Relaxed structures: Fm-3m SrO(100) on Pn-3m Cu2O(110)

6 cells of SrO(100) on 3 of Cu2O(110), with [011] along [1-11]; the film is strained by +0.9% and −4.9% in the plane and +1.2% along its normal. The learned potential PET-MAD placed the film on the substrate, for up to three pairs of terminations. DFT then relaxed up to 6 Å on each side of the interface, with the rest of the substrate held and the rest of the film rigid, and the same atoms of each slab alone.

The interface (96 Cu, 90 O and 42 Sr atoms), relaxed in r2SCAN+rVV10:
228
Lattice="4.2398 5.996 0 -8.4796 5.996 0 0 0 53.76" pbc="T T F"
Cu -2.422 3.002 6.897
Cu 1.818 3.002 6.897
Cu -2.422 8.998 6.897
O -4.191 3.002 7.55
O 0.049 3.002 7.55
O -4.191 8.998 7.55
O -6.235 6.001 7.579
O -1.995 6.001 7.579
O 2.245 6.001 7.579
Cu -0.877 1.411 7.708
Cu -5.115 4.595 7.712
Cu -0.875 4.595 7.712
Cu -5.117 7.407 7.708
Cu -0.877 7.407 7.708
Cu -5.115 10.591 7.712
Cu -7.337 6.001 9.026
Cu -3.097 6.001 9.026
Cu 1.143 6.001 9.026
Cu -3.316 2.997 9.213
Cu 0.923 2.997 9.213
Cu -3.316 8.993 9.213
O -8.429 6.001 10.526
O -4.189 6.001 10.526
O 0.05 6.001 10.526
Cu -1 1.518 10.569
O -2.087 3.004 10.593
Cu -5.236 4.486 10.564
Cu -0.996 4.486 10.564
Cu -5.24 7.514 10.569
Cu -1 7.514 10.569
O -6.327 9 10.593
O -2.087 9 10.593
Cu -5.236 10.482 10.564
Cu -3.18 2.998 12.048
Cu 1.06 2.998 12.048
Cu -7.42 5.996 12.048
Cu -3.18 5.996 12.048
Cu 1.06 5.996 12.048
Cu -3.18 8.994 12.048
Cu -1.06 1.499 13.547
O -4.24 2.998 13.547
O 0 2.998 13.547
Cu -5.3 4.497 13.547
Cu -1.06 4.497 13.547
Cu 3.18 4.497 13.547
O -6.36 5.996 13.547
O -2.12 5.996 13.547
O 2.12 5.996 13.547
Cu -5.3 7.495 13.547
Cu -1.06 7.495 13.547
O -4.24 8.994 13.547
Cu -3.18 2.998 15.046
Cu 1.06 2.998 15.046
Cu -7.42 5.996 15.046
Cu -3.18 5.996 15.046
Cu 1.06 5.996 15.046
Cu -3.18 8.994 15.046
O 0 0 16.545
Cu -1.06 1.499 16.545
O -2.12 2.998 16.545
O 2.12 2.998 16.545
Cu -5.3 4.497 16.545
Cu -1.06 4.497 16.545
Cu 3.18 4.497 16.545
O -4.24 5.996 16.545
O 0 5.996 16.545
Cu -5.3 7.495 16.545
Cu -1.06 7.495 16.545
O -2.12 8.994 16.545
Cu -3.18 2.998 18.044
Cu 1.06 2.998 18.044
Cu -7.42 5.996 18.044
Cu -3.18 5.996 18.044
Cu 1.06 5.996 18.044
Cu -3.18 8.994 18.044
Cu -1.06 1.499 19.543
O -4.24 2.998 19.543
O 0 2.998 19.543
Cu -5.3 4.497 19.543
Cu -1.06 4.497 19.543
Cu 3.18 4.497 19.543
O -6.36 5.996 19.543
O -2.12 5.996 19.543
O 2.12 5.996 19.543
Cu -5.3 7.495 19.543
Cu -1.06 7.495 19.543
O -4.24 8.994 19.543
Cu -3.18 2.998 21.042
Cu 1.06 2.998 21.042
Cu -7.42 5.996 21.042
Cu -3.18 5.996 21.042
Cu 1.06 5.996 21.042
Cu -3.18 8.994 21.042
O 0 0 22.541
Cu -1.06 1.499 22.541
O -2.12 2.998 22.541
O 2.12 2.998 22.541
Cu -5.3 4.497 22.541
Cu -1.06 4.497 22.541
Cu 3.18 4.497 22.541
O -4.24 5.996 22.541
O 0 5.996 22.541
Cu -5.3 7.495 22.541
Cu -1.06 7.495 22.541
O -2.12 8.994 22.541
Cu -3.18 2.998 24.04
Cu 1.06 2.998 24.04
Cu -7.42 5.996 24.04
Cu -3.18 5.996 24.04
Cu 1.06 5.996 24.04
Cu -3.18 8.994 24.04
O -1.965 5.956 25.4
O -4.229 3.045 25.537
Cu -0.971 4.417 25.482
Cu -5.299 4.538 25.462
O -6.352 6.049 25.514
Cu -5.263 7.539 25.468
Cu -0.988 7.505 25.472
Cu -5.275 10.516 25.546
Cu -1.042 1.45 25.562
O 0.07 2.912 25.587
O 2.087 5.984 25.56
O -4.186 9.032 25.567
Cu -3.138 5.993 26.797
Cu 0.869 5.948 26.958
Cu -7.473 6.03 26.993
Cu -3.326 2.888 27.138
Cu 1.087 2.993 27.127
Cu -3.213 9.01 27.151
Cu -5.532 4.519 28.124
O -4.337 5.991 28.157
Cu -5.257 7.612 28.167
Cu -1.354 4.292 28.283
Cu -1.235 1.408 28.438
O -0.348 5.855 28.358
Cu -1.27 7.476 28.391
Cu -5.275 10.508 28.388
O 0.012 0.041 28.56
O 2.137 3.037 28.628
O -2.383 2.809 28.703
O -2.225 9.023 28.696
Cu -3.582 4.957 29.534
Cu 1.226 5.686 29.453
Cu -6.803 6.332 29.498
Sr 1.762 3.053 31.191
Sr 1.124 8.146 31.196
Sr -1.842 9.925 31.231
O -3.492 4.593 31.34
O 1.445 5.579 31.315
O -6.31 6.524 31.292
Sr -3.833 7.213 31.294
Sr -1.032 5.092 31.375
Sr 3.849 6.054 31.396
O -0.664 2.573 31.503
O -1.362 7.538 31.486
O -4.263 9.591 31.515
Sr -0.685 2.581 33.933
O 1.784 3.078 33.902
Sr -3.528 4.573 33.903
O -1.04 5.085 33.897
Sr 1.427 5.576 33.927
O 3.896 6.069 33.913
Sr -6.342 6.572 33.892
O -3.882 7.059 33.857
Sr -1.382 7.588 33.928
O 1.083 8.076 33.883
Sr -4.235 9.565 33.947
O -1.741 10.086 33.88
O -0.69 2.578 36.507
Sr 1.783 3.078 36.507
O -3.517 4.577 36.507
Sr -1.043 5.076 36.507
O 1.43 5.576 36.507
Sr 3.903 6.076 36.507
O -6.343 6.575 36.507
Sr -3.87 7.075 36.507
O -1.397 7.574 36.507
Sr 1.077 8.074 36.507
O -4.223 9.573 36.507
Sr -1.75 10.073 36.507
Sr -0.69 2.578 39.111
O 1.783 3.078 39.111
Sr -3.517 4.577 39.111
O -1.043 5.076 39.111
Sr 1.43 5.576 39.111
O 3.903 6.076 39.111
Sr -6.343 6.575 39.111
O -3.87 7.075 39.111
Sr -1.397 7.574 39.111
O 1.077 8.074 39.111
Sr -4.223 9.573 39.111
O -1.75 10.073 39.111
O -0.69 2.578 41.716
Sr 1.783 3.078 41.716
O -3.517 4.577 41.716
Sr -1.043 5.076 41.716
O 1.43 5.576 41.716
Sr 3.903 6.076 41.716
O -6.343 6.575 41.716
Sr -3.87 7.075 41.716
O -1.397 7.574 41.716
Sr 1.077 8.074 41.716
O -4.223 9.573 41.716
Sr -1.75 10.073 41.716
Sr -0.69 2.578 44.319
O 1.782 3.077 44.315
Sr -3.516 4.577 44.319
O -1.044 5.076 44.315
Sr 1.43 5.576 44.319
O 3.902 6.075 44.315
Sr -6.343 6.575 44.319
O -3.871 7.074 44.315
Sr -1.396 7.575 44.319
O 1.076 8.073 44.315
Sr -4.223 9.573 44.319
O -1.751 10.072 44.315
O -0.69 2.572 46.819
O -3.517 4.571 46.819
O 1.43 5.57 46.819
O -6.343 6.57 46.819
O -1.397 7.569 46.819
O -4.223 9.568 46.819
Sr 1.783 3.076 46.902
Sr -1.044 5.075 46.902
Sr 3.903 6.074 46.902
Sr -3.87 7.074 46.902
Sr 1.076 8.073 46.902
Sr -1.75 10.071 46.902

The strained slab of Fm-3m SrO(100) alone (42 O and 42 Sr atoms), relaxed in r2SCAN+rVV10:
84
Lattice="4.2398 5.996 0 -8.4796 5.996 0 0 0 28.8" pbc="T T F"
Sr 1.805 3.075 6.629
Sr -1.022 5.074 6.629
Sr 3.925 6.073 6.629
Sr -3.848 7.072 6.629
Sr 1.098 8.072 6.629
Sr -1.728 10.07 6.629
O -0.668 2.574 6.693
O -3.495 4.573 6.693
O 1.452 5.572 6.693
O -6.321 6.572 6.693
O -1.375 7.571 6.693
O -4.201 9.57 6.693
Sr -0.668 2.576 9.203
O 1.805 3.075 9.176
Sr -3.495 4.575 9.203
O -1.022 5.074 9.176
Sr 1.451 5.574 9.203
O 3.925 6.073 9.176
Sr -6.322 6.573 9.203
O -3.848 7.073 9.176
Sr -1.375 7.572 9.203
O 1.098 8.072 9.176
Sr -4.202 9.571 9.203
O -1.728 10.071 9.176
O -0.668 2.576 11.796
Sr 1.805 3.076 11.796
O -3.495 4.575 11.796
Sr -1.021 5.075 11.796
O 1.452 5.574 11.796
Sr 3.925 6.074 11.796
O -6.321 6.574 11.796
Sr -3.848 7.074 11.796
O -1.375 7.573 11.796
Sr 1.098 8.073 11.796
O -4.201 9.572 11.796
Sr -1.728 10.072 11.796
Sr -0.668 2.576 14.4
O 1.805 3.076 14.4
Sr -3.495 4.575 14.4
O -1.021 5.075 14.4
Sr 1.452 5.574 14.4
O 3.925 6.074 14.4
Sr -6.321 6.574 14.4
O -3.848 7.074 14.4
Sr -1.375 7.573 14.4
O 1.098 8.073 14.4
Sr -4.201 9.572 14.4
O -1.728 10.072 14.4
O -0.668 2.576 17.004
Sr 1.805 3.076 17.004
O -3.495 4.575 17.004
Sr -1.021 5.075 17.004
O 1.452 5.574 17.004
Sr 3.925 6.074 17.004
O -6.321 6.574 17.004
Sr -3.848 7.074 17.004
O -1.375 7.573 17.004
Sr 1.098 8.073 17.004
O -4.201 9.572 17.004
Sr -1.728 10.072 17.004
Sr -0.668 2.577 19.608
O 1.804 3.076 19.604
Sr -3.494 4.575 19.608
O -1.022 5.074 19.604
Sr 1.452 5.575 19.608
O 3.924 6.074 19.604
Sr -6.321 6.574 19.608
O -3.849 7.073 19.604
Sr -1.374 7.573 19.608
O 1.097 8.072 19.604
Sr -4.201 9.572 19.608
O -1.729 10.071 19.604
O -0.668 2.571 22.108
O -3.495 4.569 22.108
O 1.452 5.569 22.108
O -6.321 6.568 22.108
O -1.375 7.567 22.108
O -4.201 9.566 22.108
Sr 1.805 3.075 22.19
Sr -1.022 5.073 22.19
Sr 3.925 6.073 22.19
Sr -3.848 7.072 22.19
Sr 1.098 8.071 22.19
Sr -1.728 10.07 22.19
